Relaxed surfaces of Y2SiTe (R-3m)

Miller indices refer to the conventional cell with roughly a = 4.2 Å, c = 21.3 Å. A slab's termination, or an adsorbate's site, needn't be the most stable one. Unless it was free, the lattice is the bulk crystal's, which may come from another functional.

A (10-14) slab with O added as an adsorbate (OSi6Te6Y12), relaxed in RPBE with the first 14 atoms held:
25
Lattice="8.5193 0 0 0 8.7041 0 0 0 21.6536" pbc="T T F"
Te 2.13 2.248 6.362
Te 6.389 2.248 6.362
Si 2.13 6.577 6.541
Si 6.389 6.577 6.541
Y 0 4.657 6.571
Y 4.26 4.657 6.571
Y 0 8.566 6.741
Y 4.26 8.566 6.741
Y 2.13 6.736 9.487
Y 6.389 6.736 9.487
Si 0 0 9.577
Si 4.26 0 9.577
Te 0 4.352 9.577
Te 4.26 4.352 9.577
Y 2.102 1.956 9.616
Y 6.387 1.975 9.631
Y 4.326 0.013 12.394
Y 0.018 0.251 12.479
Si 6.245 2.119 12.477
Si 2.333 2.101 12.624
Y 0.015 3.893 12.638
Y 4.338 4.165 12.56
Te 2.096 6.44 12.805
Te 6.484 6.447 12.861
O 0.804 2.054 13.545

A (10-14) slab with CH3 added as an adsorbate (CH3Si6Te6Y12), relaxed in RPBE with the first 14 atoms held:
28
Lattice="8.5193 0 0 0 8.7041 0 0 0 21.6536" pbc="T T F"
Te 2.13 2.248 6.362
Te 6.389 2.248 6.362
Si 2.13 6.577 6.541
Si 6.389 6.577 6.541
Y 0 4.657 6.571
Y 4.26 4.657 6.571
Y 0 8.566 6.741
Y 4.26 8.566 6.741
Y 2.13 6.736 9.487
Y 6.389 6.736 9.487
Si 0 0 9.577
Si 4.26 0 9.577
Te 0 4.352 9.577
Te 4.26 4.352 9.577
Y 6.389 1.971 9.64
Y 2.13 1.917 9.677
Y 4.274 0.192 12.372
Y 8.507 0.192 12.371
Y 4.353 4.162 12.543
Y 8.429 4.16 12.544
Si 2.133 2.215 12.691
Si 6.39 2.183 12.653
Te 2.129 6.481 12.766
Te 6.391 6.549 12.839
C 2.151 1.217 14.439
H 3.026 0.563 14.647
H 1.276 0.568 14.658
H 2.16 1.974 15.235
